Relaxed structures from a DFT study of a vacancy of Ga at the 180° domain wall on (21-30) in wurtzite GaN

They can include metastable forms and reference structures, such as a clean host or a free molecule. Learned potentials proposed many of the starting structures, and made any amorphous part.

The defect with the wall at one place (Ga107N108, charge -3), relaxed in r2SCAN+rVV10:
215
Lattice="10.3488 0 0 0 8.4054 0 -0.0001 2.9988 28.1843" pbc="T T T"
N 2.774 0.245 0.388
N 7.947 0.245 0.388
Ga 4.75 0.264 0.4
Ga 9.924 0.265 0.399
N 0.184 2.037 0.739
Ga 2.161 2.015 0.747
N 5.358 2.037 0.741
Ga 7.335 2.015 0.747
N 2.765 5.659 1.437
N 7.938 5.659 1.437
Ga 4.745 5.665 1.458
Ga 9.919 5.666 1.454
Ga 2.136 7.446 1.752
Ga 7.31 7.446 1.752
N 0.196 7.456 1.755
N 5.37 7.456 1.759
N 2.777 2.654 2.451
Ga 4.719 2.652 2.456
N 7.951 2.654 2.451
Ga 9.894 2.653 2.453
N 0.19 4.446 2.792
N 5.363 4.445 2.8
Ga 2.133 4.452 2.801
Ga 7.307 4.451 2.801
N 2.768 8.055 3.482
Ga 4.715 8.058 3.506
N 7.942 8.055 3.482
Ga 9.89 8.059 3.502
N 0.181 1.451 3.828
N 5.355 1.452 3.833
Ga 2.129 1.448 3.851
Ga 7.304 1.448 3.852
N 2.766 5.05 4.524
Ga 4.713 5.05 4.55
N 7.939 5.05 4.524
Ga 9.888 5.052 4.54
N 0.178 6.853 4.861
Ga 2.128 6.853 4.887
N 5.353 6.852 4.869
Ga 7.303 6.853 4.887
N 2.765 2.049 5.564
Ga 4.713 2.049 5.589
N 7.939 2.05 5.564
Ga 9.89 2.05 5.584
N 0.178 3.85 5.889
N 5.351 3.849 5.91
Ga 2.125 3.851 5.937
Ga 7.299 3.851 5.936
N 2.764 7.454 6.599
Ga 4.712 7.452 6.63
N 7.938 7.453 6.599
Ga 9.889 7.454 6.624
N 0.176 0.846 6.939
N 5.352 0.846 6.948
Ga 2.123 0.849 6.981
Ga 7.302 0.849 6.981
N 2.765 4.449 7.643
N 7.934 4.45 7.643
Ga 4.711 4.448 7.677
Ga 9.887 4.449 7.655
N 0.177 6.245 7.967
Ga 2.123 6.249 8.014
N 5.35 6.251 7.986
Ga 7.297 6.251 8.012
N 2.765 1.446 8.683
N 7.94 1.445 8.684
Ga 4.71 1.451 8.715
Ga 9.894 1.454 8.717
N 5.355 3.247 9.025
N 0.174 3.253 8.983
Ga 2.112 3.244 9.074
Ga 7.303 3.243 9.069
Ga 9.89 6.84 9.748
N 2.772 6.859 9.713
N 7.942 6.855 9.713
Ga 4.71 6.85 9.762
N 0.178 8.62 10.033
N 5.359 8.644 10.062
Ga 2.111 8.654 10.114
Ga 7.305 8.651 10.116
N 2.773 3.844 10.762
N 7.957 3.843 10.766
Ga 9.909 3.84 10.818
Ga 4.696 3.852 10.807
N 0.175 5.642 11.065
Ga 2.144 5.624 11.091
N 5.349 5.64 11.084
Ga 7.334 5.626 11.096
N 2.757 9.269 11.783
Ga 4.718 9.306 11.795
N 7.944 9.264 11.79
Ga 9.939 9.318 11.804
N 0.206 2.62 12.018
N 5.391 2.641 12.091
Ga 7.35 2.638 12.197
Ga 2.05 2.654 12.241
N 2.231 6.241 12.909
N 7.409 6.237 12.911
Ga 0.237 6.219 12.965
Ga 5.451 6.281 12.951
N 10.019 8.038 13.24
Ga 2.828 8.011 13.267
Ga 8.059 7.993 13.277
N 4.814 8.052 13.27
N 2.845 3.196 13.842
Ga 5.192 3.243 13.952
N 7.296 3.253 14.007
Ga 2.855 5.02 14.259
Ga 8.1 4.978 14.266
N 4.821 5.12 14.315
N 9.956 5.123 14.306
N 2.22 8.629 14.988
Ga 5.48 8.647 14.982
N 7.408 8.631 14.98
Ga 0.261 8.677 14.969
Ga 2.854 2.026 15.301
Ga 8.1 2.06 15.279
N 9.95 1.935 15.44
N 4.826 1.986 15.406
Ga 0.268 5.601 15.965
N 2.233 5.628 16.021
N 7.414 5.643 16.041
Ga 5.487 5.65 16.019
Ga 2.867 7.425 16.346
Ga 8.086 7.433 16.34
N 4.819 7.441 16.39
N 10.018 7.413 16.403
Ga 0.271 2.628 17
N 2.233 2.637 17.069
Ga 5.486 2.635 17.059
N 7.413 2.646 17.087
Ga 2.873 4.431 17.374
N 4.823 4.437 17.421
Ga 8.063 4.437 17.383
N 10.003 4.428 17.433
N 2.243 8.044 18.112
Ga 0.286 8.055 18.077
Ga 5.472 8.052 18.083
N 7.419 8.051 18.109
Ga 2.877 9.848 18.422
Ga 8.078 9.851 18.417
N 4.826 9.843 18.48
N 10.014 9.843 18.505
Ga 0.293 5.042 19.115
N 2.246 5.044 19.15
Ga 5.471 5.043 19.119
N 7.417 5.049 19.159
Ga 2.882 6.844 19.464
N 4.832 6.844 19.502
Ga 8.061 6.849 19.463
N 10.008 6.842 19.509
Ga 0.298 10.45 20.18
N 2.249 10.45 20.199
Ga 5.475 10.448 20.171
N 7.42 10.449 20.199
Ga 2.884 3.845 20.507
N 4.833 3.845 20.542
Ga 8.061 3.844 20.508
N 10.008 3.847 20.55
Ga 0.295 7.449 21.207
N 2.246 7.448 21.232
Ga 5.472 7.447 21.206
N 7.42 7.45 21.233
Ga 2.885 9.249 21.554
N 4.834 9.246 21.588
N 10.008 9.246 21.599
Ga 8.061 9.251 21.554
Ga 5.471 4.446 22.248
Ga 0.295 4.448 22.252
N 2.245 4.448 22.271
N 7.419 4.448 22.273
Ga 2.883 6.248 22.595
N 4.832 6.247 22.619
Ga 8.058 6.248 22.595
N 10.007 6.248 22.624
Ga 0.293 9.849 23.304
Ga 5.468 9.849 23.298
N 2.245 9.85 23.315
N 7.418 9.851 23.316
Ga 2.883 3.247 23.633
Ga 8.058 3.247 23.634
N 4.831 3.247 23.658
N 10.006 3.248 23.661
N 2.242 6.846 24.349
Ga 5.467 6.85 24.333
N 7.416 6.846 24.349
Ga 0.292 6.851 24.335
Ga 2.881 8.645 24.679
N 4.829 8.648 24.702
Ga 8.056 8.645 24.679
N 10.003 8.648 24.706
Ga 0.289 3.848 25.384
Ga 5.463 3.846 25.382
N 2.233 3.853 25.382
N 7.407 3.853 25.383
Ga 2.877 5.646 25.728
N 4.82 5.644 25.731
Ga 8.051 5.646 25.728
N 9.994 5.644 25.733
N 2.226 9.248 26.425
N 7.4 9.248 26.425
Ga 0.286 9.258 26.434
Ga 5.46 9.258 26.433
Ga 2.852 11.039 26.726
N 4.832 11.045 26.746
Ga 8.026 11.039 26.727
N 10.006 11.046 26.747
Ga 0.26 6.284 27.437
N 2.238 6.262 27.441
Ga 5.434 6.283 27.437
N 7.412 6.261 27.442
Ga 2.847 8.034 27.784
Ga 8.02 8.034 27.784
N 4.823 8.053 27.795
N 9.996 8.053 27.794

The defect with the wall at one place (Ga107N108, charge -3), relaxed in r2SCAN+rVV10:
215
Lattice="10.3488 0 0 0 8.4054 0 -0.0001 2.9988 28.1843" pbc="T T T"
N 2.773 0.245 0.388
N 7.947 0.245 0.388
Ga 4.749 0.264 0.401
Ga 9.923 0.265 0.4
N 0.183 2.037 0.74
Ga 2.16 2.015 0.747
N 5.357 2.037 0.742
Ga 7.334 2.015 0.747
N 2.763 5.659 1.436
N 7.936 5.659 1.435
Ga 4.743 5.665 1.457
Ga 9.917 5.667 1.453
Ga 2.134 7.446 1.752
Ga 7.308 7.446 1.752
N 0.194 7.456 1.756
N 5.368 7.456 1.759
N 2.774 2.654 2.451
Ga 4.717 2.653 2.456
N 7.949 2.654 2.451
Ga 9.892 2.654 2.453
N 0.187 4.447 2.792
N 5.361 4.446 2.8
Ga 2.131 4.452 2.801
Ga 7.304 4.452 2.8
N 2.765 8.055 3.481
Ga 4.712 8.059 3.506
N 7.939 8.055 3.481
Ga 9.887 8.06 3.502
N 0.177 1.452 3.828
N 5.352 1.452 3.834
Ga 2.126 1.448 3.852
Ga 7.301 1.448 3.852
N 2.762 5.052 4.523
Ga 4.709 5.052 4.549
N 7.935 5.052 4.522
Ga 9.884 5.054 4.538
N 0.174 6.854 4.862
Ga 2.124 6.854 4.888
N 5.349 6.853 4.869
Ga 7.299 6.854 4.887
Ga 4.709 2.049 5.59
N 7.934 2.05 5.564
Ga 9.885 2.05 5.584
N 2.761 2.05 5.564
N 5.346 3.85 5.908
N 0.173 3.85 5.886
Ga 2.12 3.852 5.935
Ga 7.294 3.851 5.932
N 2.758 7.456 6.599
Ga 4.706 7.454 6.63
N 7.933 7.455 6.598
Ga 9.884 7.457 6.625
N 0.17 0.849 6.941
N 5.347 0.848 6.951
Ga 7.297 0.85 6.982
Ga 2.118 0.851 6.982
Ga 9.879 4.45 7.648
N 2.759 4.451 7.639
N 7.928 4.451 7.637
Ga 4.703 4.448 7.674
N 0.17 6.244 7.966
Ga 2.117 6.25 8.018
N 5.344 6.25 7.985
Ga 7.292 6.251 8.014
N 7.934 1.449 8.687
N 2.759 1.452 8.684
Ga 4.706 1.451 8.721
Ga 9.891 1.455 8.725
N 0.167 3.261 8.979
N 5.346 3.252 9.025
Ga 7.295 3.249 9.066
Ga 2.104 3.252 9.074
N 7.928 6.847 9.714
Ga 9.88 6.84 9.742
N 2.761 6.856 9.716
Ga 4.703 6.854 9.754
N 0.169 8.619 10.037
N 5.35 8.648 10.07
Ga 7.299 8.648 10.105
Ga 2.106 8.657 10.107
Ga 4.686 3.844 10.804
Ga 9.899 3.84 10.81
N 2.759 3.854 10.762
N 7.943 3.852 10.759
Ga 2.116 5.636 11.133
N 5.35 5.646 11.106
Ga 7.298 5.636 11.141
N 0.181 5.653 11.089
N 7.952 9.243 11.808
N 2.768 9.259 11.8
Ga 4.693 9.281 11.839
Ga 9.903 9.289 11.84
N 0.185 2.601 11.99
N 5.383 2.634 12.088
Ga 7.348 2.642 12.177
Ga 2.027 2.663 12.226
N 7.936 6.242 12.813
N 2.769 6.27 12.813
Ga 4.746 6.296 12.846
Ga 9.943 6.265 12.868
Ga 2.145 8.041 13.162
Ga 7.346 8.008 13.174
N 0.187 8.06 13.159
N 5.358 8.071 13.173
N 2.8 3.19 13.836
Ga 5.224 3.254 13.945
N 7.305 3.234 13.997
Ga 8.126 4.93 14.309
Ga 2.802 4.99 14.289
N 4.837 5.098 14.33
N 10.021 5.089 14.309
N 2.245 8.631 15.012
N 7.421 8.632 15.011
Ga 0.245 8.681 15.016
Ga 5.46 8.659 15.032
Ga 2.855 2.022 15.289
Ga 8.104 2.041 15.276
N 9.954 1.949 15.437
N 4.824 2.003 15.398
Ga 0.283 5.605 15.961
N 2.239 5.633 16.034
Ga 5.502 5.649 16.002
N 7.428 5.635 16.041
Ga 2.878 7.426 16.34
Ga 8.095 7.426 16.333
N 4.826 7.432 16.396
N 10.022 7.408 16.409
Ga 0.281 2.633 17.002
N 2.242 2.639 17.067
Ga 5.491 2.641 17.059
N 7.418 2.644 17.085
Ga 2.886 4.429 17.379
N 4.835 4.442 17.42
Ga 8.073 4.432 17.39
N 10.012 4.432 17.434
N 2.252 8.042 18.113
Ga 5.482 8.049 18.09
N 7.428 8.044 18.109
Ga 0.297 8.054 18.084
Ga 2.882 9.847 18.418
Ga 8.083 9.847 18.414
N 4.833 9.842 18.476
N 10.021 9.842 18.503
Ga 0.302 5.04 19.116
Ga 5.479 5.043 19.119
N 2.254 5.043 19.152
N 7.425 5.047 19.161
Ga 2.889 6.844 19.466
N 4.839 6.843 19.505
Ga 8.069 6.847 19.465
N 10.016 6.84 19.511
Ga 0.304 10.449 20.179
N 2.255 10.449 20.198
Ga 5.481 10.446 20.17
N 7.427 10.447 20.197
Ga 2.891 3.844 20.508
N 4.84 3.843 20.542
Ga 8.067 3.842 20.51
N 10.015 3.846 20.55
Ga 0.301 7.448 21.209
N 2.252 7.447 21.234
Ga 5.478 7.446 21.208
N 7.426 7.448 21.234
Ga 2.89 9.248 21.554
N 4.839 9.246 21.587
Ga 8.066 9.249 21.554
N 10.014 9.245 21.599
Ga 5.476 4.444 22.249
Ga 0.3 4.447 22.253
N 2.25 4.447 22.271
N 7.424 4.446 22.273
Ga 2.887 6.247 22.596
N 4.837 6.245 22.62
Ga 8.062 6.247 22.596
N 10.011 6.247 22.625
Ga 0.297 9.849 23.304
N 2.249 9.85 23.315
Ga 5.472 9.848 23.298
N 7.422 9.85 23.315
Ga 2.887 3.246 23.634
Ga 8.061 3.246 23.635
N 4.834 3.246 23.658
N 10.009 3.247 23.662
N 2.245 6.845 24.349
Ga 5.47 6.849 24.334
N 7.419 6.845 24.349
Ga 0.295 6.85 24.336
Ga 2.884 8.644 24.679
N 4.832 8.647 24.702
Ga 8.058 8.644 24.679
N 10.006 8.647 24.706
Ga 0.291 3.847 25.384
Ga 5.465 3.846 25.383
N 2.235 3.852 25.382
N 7.409 3.852 25.383
Ga 2.879 5.645 25.729
N 4.821 5.644 25.732
Ga 8.053 5.645 25.729
N 9.996 5.644 25.733
N 2.228 9.248 26.424
N 7.401 9.248 26.424
Ga 0.287 9.258 26.434
Ga 5.461 9.258 26.433
Ga 2.853 11.038 26.727
N 4.833 11.045 26.746
Ga 8.027 11.038 26.727
N 10.007 11.045 26.747
Ga 0.261 6.284 27.438
N 2.238 6.261 27.442
Ga 5.435 6.283 27.438
N 7.412 6.261 27.442
Ga 2.847 8.034 27.784
Ga 8.02 8.034 27.783
N 4.823 8.053 27.795
N 9.996 8.053 27.793

The defect with the wall at one place (Ga107N108, charge -3), relaxed in r2SCAN+rVV10:
215
Lattice="10.3488 0 0 0 8.4054 0 -0.0001 2.9988 28.1843" pbc="T T T"
N 2.78 0.245 0.39
N 7.953 0.245 0.391
Ga 4.756 0.264 0.402
Ga 9.93 0.265 0.402
N 0.19 2.037 0.742
Ga 2.167 2.015 0.749
N 5.364 2.037 0.742
Ga 7.341 2.015 0.749
N 2.77 5.658 1.437
N 7.943 5.658 1.438
Ga 4.75 5.665 1.458
Ga 9.924 5.666 1.456
Ga 2.142 7.445 1.754
Ga 7.316 7.445 1.754
N 0.201 7.455 1.758
N 5.376 7.455 1.76
N 2.782 2.653 2.453
Ga 4.724 2.652 2.457
N 7.956 2.653 2.453
Ga 9.899 2.652 2.456
N 0.195 4.446 2.795
N 5.369 4.445 2.8
Ga 2.138 4.451 2.803
Ga 7.312 4.451 2.802
N 2.773 8.054 3.484
Ga 4.72 8.057 3.508
N 7.947 8.053 3.485
Ga 9.895 8.058 3.506
N 0.186 1.45 3.83
N 5.36 1.45 3.834
Ga 2.134 1.447 3.854
Ga 7.309 1.446 3.853
N 7.944 5.05 4.525
N 2.771 5.05 4.525
Ga 4.718 5.05 4.549
Ga 9.893 5.052 4.542
N 0.183 6.852 4.866
Ga 2.133 6.853 4.89
N 5.358 6.851 4.871
Ga 7.309 6.852 4.891
N 2.77 2.048 5.566
Ga 4.718 2.047 5.589
N 7.944 2.048 5.565
Ga 9.895 2.048 5.587
N 0.182 3.848 5.891
N 5.356 3.848 5.906
Ga 7.304 3.849 5.934
Ga 2.129 3.85 5.936
N 2.769 7.453 6.602
Ga 4.716 7.451 6.633
N 7.942 7.451 6.604
Ga 9.894 7.453 6.631
N 0.181 0.846 6.944
N 5.357 0.846 6.95
Ga 2.128 0.848 6.984
Ga 7.307 0.848 6.982
N 2.769 4.448 7.64
N 7.939 4.448 7.639
Ga 4.714 4.446 7.67
Ga 9.89 4.447 7.655
N 0.18 6.242 7.973
Ga 2.128 6.248 8.019
N 5.355 6.246 7.987
Ga 7.303 6.246 8.019
N 2.769 1.449 8.687
Ga 4.717 1.449 8.719
N 7.946 1.445 8.685
Ga 9.902 1.45 8.728
N 5.363 3.248 9.016
N 0.174 3.256 8.988
Ga 2.111 3.249 9.072
Ga 7.312 3.247 9.069
N 7.94 6.838 9.724
N 2.772 6.853 9.718
Ga 4.717 6.846 9.759
Ga 9.894 6.834 9.754
N 0.178 8.616 10.041
N 5.363 8.642 10.06
Ga 7.312 8.644 10.099
Ga 2.113 8.654 10.106
N 7.952 3.843 10.769
Ga 9.913 3.83 10.832
N 2.778 3.856 10.752
Ga 4.705 3.85 10.785
N 0.185 5.647 11.103
Ga 2.125 5.637 11.128
N 5.361 5.65 11.119
Ga 7.308 5.631 11.143
N 2.785 9.236 11.806
N 7.961 9.237 11.797
Ga 4.711 9.256 11.829
Ga 9.916 9.291 11.851
N 0.245 2.59 11.994
N 5.362 2.627 12.078
Ga 2.09 2.643 12.205
Ga 7.331 2.628 12.186
N 2.776 6.234 12.838
N 7.966 6.234 12.846
Ga 9.921 6.212 12.909
Ga 4.701 6.268 12.888
N 0.167 8.04 13.159
Ga 2.131 8.014 13.159
Ga 7.354 8.025 13.172
N 5.366 8.054 13.168
N 2.885 3.266 13.837
Ga 4.968 3.264 13.892
N 7.386 3.166 13.969
Ga 2.072 4.957 14.183
Ga 7.389 5.005 14.225
N 0.178 5.1 14.246
N 5.356 5.118 14.232
N 2.244 8.636 14.998
N 7.431 8.648 15.007
Ga 0.249 8.672 15.009
Ga 5.469 8.681 15.015
Ga 2.834 2.029 15.301
Ga 8.158 2.064 15.258
N 4.799 2.01 15.389
N 10.005 1.952 15.441
Ga 0.255 5.639 16.019
Ga 5.446 5.671 16.05
N 2.266 5.635 16.064
N 7.426 5.661 16.077
Ga 2.874 7.422 16.325
Ga 8.076 7.45 16.34
N 10 7.424 16.415
N 4.822 7.46 16.39
Ga 0.287 2.634 17.019
Ga 5.502 2.643 17.035
N 2.243 2.645 17.073
N 7.429 2.646 17.072
Ga 2.889 4.435 17.378
N 4.838 4.436 17.428
Ga 8.073 4.432 17.382
N 10.008 4.431 17.446
N 2.251 8.05 18.109
Ga 0.298 8.062 18.089
Ga 5.479 8.061 18.092
N 7.423 8.056 18.118
Ga 2.888 9.85 18.418
Ga 8.081 9.857 18.415
N 10.019 9.847 18.511
N 4.838 9.855 18.469
Ga 0.306 5.043 19.126
Ga 5.484 5.045 19.126
N 2.256 5.043 19.161
N 7.428 5.05 19.162
Ga 2.887 6.847 19.461
N 4.839 6.847 19.501
N 10.017 6.845 19.512
Ga 8.069 6.851 19.464
Ga 0.307 10.452 20.185
N 2.258 10.452 20.198
Ga 5.483 10.452 20.166
N 7.428 10.453 20.199
Ga 2.893 3.846 20.513
N 4.842 3.847 20.544
Ga 8.069 3.847 20.511
N 10.017 3.848 20.556
N 2.254 7.45 21.233
Ga 5.48 7.449 21.206
Ga 0.304 7.451 21.211
N 7.428 7.451 21.235
Ga 2.893 9.25 21.554
N 4.842 9.249 21.584
N 10.016 9.248 21.602
Ga 8.068 9.252 21.554
Ga 0.304 4.449 22.257
N 2.253 4.448 22.277
Ga 5.479 4.447 22.251
N 7.427 4.449 22.276
Ga 2.89 6.249 22.596
N 4.84 6.248 22.619
Ga 8.065 6.25 22.597
N 10.014 6.249 22.626
Ga 0.301 9.85 23.307
N 2.252 9.851 23.316
Ga 5.476 9.85 23.297
N 7.425 9.852 23.316
Ga 2.891 3.247 23.637
Ga 8.065 3.248 23.637
N 4.838 3.248 23.659
N 10.013 3.249 23.665
Ga 0.299 6.852 24.338
Ga 5.474 6.851 24.334
N 2.249 6.847 24.351
N 7.423 6.847 24.351
Ga 2.888 8.645 24.68
N 4.836 8.649 24.701
Ga 8.062 8.646 24.68
N 10.01 8.649 24.708
Ga 0.296 3.848 25.387
Ga 5.47 3.847 25.384
N 2.24 3.853 25.385
N 7.414 3.853 25.385
Ga 2.884 5.646 25.73
N 4.826 5.645 25.732
Ga 8.058 5.646 25.73
N 10.001 5.645 25.735
N 2.233 9.248 26.426
N 7.406 9.248 26.426
Ga 0.292 9.259 26.436
Ga 5.467 9.258 26.433
Ga 2.858 11.039 26.729
N 4.838 11.046 26.748
Ga 8.032 11.039 26.729
N 10.013 11.046 26.749
Ga 0.267 6.284 27.44
N 2.244 6.261 27.443
Ga 5.441 6.283 27.438
N 7.418 6.261 27.443
Ga 2.852 8.034 27.785
Ga 8.026 8.034 27.785
N 4.829 8.053 27.795
N 10.002 8.053 27.796

The defect with the wall at one place (Ga107N108, charge -3), relaxed in r2SCAN+rVV10:
215
Lattice="10.3488 0 0 0 8.4054 0 -0.0001 2.9988 28.1843" pbc="T T T"
N 2.778 0.244 0.391
N 7.952 0.244 0.39
Ga 4.755 0.263 0.402
Ga 9.929 0.264 0.401
N 0.189 2.036 0.741
Ga 2.166 2.014 0.75
N 5.363 2.036 0.743
Ga 7.34 2.014 0.749
N 2.77 5.658 1.439
N 7.943 5.658 1.437
Ga 4.75 5.664 1.459
Ga 9.925 5.665 1.455
Ga 2.142 7.445 1.755
Ga 7.316 7.445 1.754
N 0.202 7.455 1.757
N 5.376 7.455 1.76
N 2.783 2.653 2.453
Ga 4.726 2.651 2.458
N 7.957 2.653 2.452
Ga 9.901 2.652 2.455
N 0.197 4.445 2.793
N 5.37 4.444 2.801
Ga 2.14 4.451 2.804
Ga 7.314 4.45 2.802
N 2.776 8.054 3.484
Ga 4.723 8.057 3.508
N 7.95 8.053 3.482
Ga 9.898 8.058 3.504
N 0.189 1.45 3.829
N 5.363 1.45 3.835
Ga 2.137 1.447 3.854
Ga 7.313 1.446 3.852
N 2.775 5.05 4.525
N 7.948 5.05 4.522
Ga 9.897 5.052 4.54
Ga 4.722 5.05 4.551
N 0.188 6.852 4.863
Ga 2.138 6.853 4.891
N 5.362 6.851 4.87
Ga 7.313 6.852 4.889
N 2.776 2.048 5.566
Ga 4.724 2.047 5.591
N 7.949 2.048 5.563
Ga 9.901 2.048 5.586
N 0.189 3.848 5.886
Ga 2.136 3.85 5.937
N 5.362 3.847 5.909
Ga 7.31 3.849 5.932
N 2.776 7.454 6.601
Ga 4.723 7.451 6.632
N 7.949 7.453 6.599
Ga 9.901 7.455 6.628
N 0.189 0.847 6.941
Ga 2.135 0.849 6.985
N 5.365 0.846 6.951
Ga 7.316 0.848 6.981
N 2.779 4.448 7.641
N 7.948 4.45 7.633
Ga 4.723 4.445 7.675
Ga 9.898 4.447 7.651
N 0.19 6.242 7.966
Ga 2.136 6.248 8.018
N 5.364 6.247 7.986
Ga 7.313 6.247 8.015
N 2.779 1.45 8.688
Ga 4.725 1.448 8.719
N 7.959 1.447 8.681
Ga 9.915 1.454 8.727
N 5.376 3.245 9.023
N 0.187 3.261 8.982
Ga 7.326 3.249 9.063
Ga 2.123 3.251 9.075
N 7.952 6.844 9.715
Ga 9.904 6.835 9.745
N 2.783 6.853 9.716
Ga 4.727 6.848 9.756
N 0.188 8.613 10.037
N 5.377 8.644 10.063
Ga 7.328 8.649 10.101
Ga 2.124 8.652 10.112
Ga 4.738 3.845 10.796
Ga 9.917 3.836 10.83
N 2.807 3.86 10.755
N 7.959 3.852 10.756
Ga 2.139 5.642 11.13
Ga 7.326 5.642 11.138
N 0.198 5.652 11.097
N 5.378 5.652 11.111
N 2.804 9.225 11.809
N 7.957 9.24 11.8
Ga 4.734 9.254 11.825
Ga 9.916 9.295 11.839
N 0.279 2.58 11.949
N 5.371 2.635 12.135
Ga 2.111 2.634 12.17
Ga 7.362 2.65 12.204
N 2.796 6.24 12.837
N 7.962 6.26 12.839
Ga 4.726 6.246 12.877
Ga 9.917 6.222 12.893
Ga 2.123 8.025 13.206
N 5.386 8.044 13.192
Ga 7.33 8.043 13.207
N 0.191 8.057 13.173
N 2.821 3.231 13.884
N 7.859 3.233 13.883
Ga 4.765 3.253 13.908
Ga 2.071 4.989 14.176
Ga 7.42 4.985 14.197
N 0.195 5.134 14.23
N 5.366 5.054 14.212
N 7.939 8.642 14.922
N 2.798 8.655 14.896
Ga 4.755 8.691 14.902
Ga 9.932 8.704 14.9
Ga 2.084 2.026 15.211
Ga 7.414 2.054 15.218
N 5.371 2.033 15.279
N 0.214 1.941 15.379
Ga 0.238 5.646 16.007
Ga 5.44 5.66 16.025
N 2.248 5.633 16.066
N 7.405 5.638 16.059
Ga 2.834 7.404 16.362
N 4.823 7.43 16.405
Ga 8.028 7.403 16.385
N 9.973 7.408 16.434
Ga 0.258 2.633 17.08
Ga 5.443 2.65 17.08
N 7.417 2.645 17.114
N 2.267 2.671 17.114
Ga 2.884 4.439 17.382
N 4.83 4.447 17.427
Ga 8.066 4.426 17.374
N 9.992 4.435 17.445
Ga 0.283 8.064 18.073
N 2.231 8.058 18.115
Ga 5.462 8.052 18.082
N 7.399 8.051 18.129
Ga 8.057 9.846 18.435
Ga 2.873 9.858 18.417
N 4.821 9.841 18.475
N 9.988 9.839 18.518
Ga 0.295 5.052 19.126
Ga 5.474 5.052 19.126
N 7.417 5.049 19.159
N 2.242 5.056 19.168
N 4.824 6.849 19.505
Ga 8.061 6.845 19.473
Ga 2.874 6.852 19.468
N 10.005 6.85 19.514
Ga 5.468 10.45 20.174
Ga 0.295 10.452 20.191
N 2.244 10.451 20.207
N 7.412 10.451 20.209
Ga 2.878 3.848 20.51
N 4.829 3.847 20.541
Ga 8.058 3.847 20.51
N 10.005 3.849 20.553
Ga 5.468 7.449 21.208
Ga 0.293 7.451 21.212
N 2.243 7.454 21.239
N 7.417 7.45 21.239
N 4.83 9.249 21.588
N 10.004 9.248 21.604
Ga 2.881 9.252 21.56
Ga 8.057 9.251 21.561
Ga 5.469 4.446 22.25
Ga 0.294 4.449 22.256
N 2.244 4.449 22.278
N 7.417 4.448 22.275
Ga 2.881 6.249 22.597
N 4.831 6.247 22.621
Ga 8.056 6.248 22.599
N 10.005 6.249 22.627
Ga 5.467 9.85 23.3
Ga 0.293 9.851 23.308
N 2.244 9.852 23.322
N 7.417 9.851 23.321
Ga 2.882 3.248 23.638
Ga 8.057 3.248 23.637
N 4.831 3.248 23.659
N 10.005 3.249 23.664
Ga 5.467 6.85 24.334
Ga 0.293 6.851 24.338
N 2.242 6.846 24.352
N 7.416 6.846 24.352
Ga 2.882 8.645 24.683
N 4.83 8.648 24.703
Ga 8.056 8.645 24.682
N 10.003 8.648 24.709
Ga 0.29 3.848 25.386
Ga 5.465 3.846 25.383
N 2.235 3.853 25.387
N 7.409 3.853 25.385
Ga 2.879 5.646 25.731
N 4.822 5.644 25.733
Ga 8.053 5.645 25.73
N 9.996 5.644 25.735
N 2.229 9.248 26.428
N 7.402 9.248 26.427
Ga 0.289 9.258 26.436
Ga 5.463 9.257 26.434
Ga 2.854 11.039 26.73
N 4.835 11.045 26.747
Ga 8.028 11.038 26.729
N 10.009 11.045 26.748
Ga 0.264 6.283 27.44
N 2.242 6.262 27.444
Ga 5.438 6.282 27.439
N 7.415 6.261 27.443
Ga 2.85 8.034 27.787
Ga 8.023 8.033 27.785
N 4.827 8.053 27.796
N 10 8.052 27.795
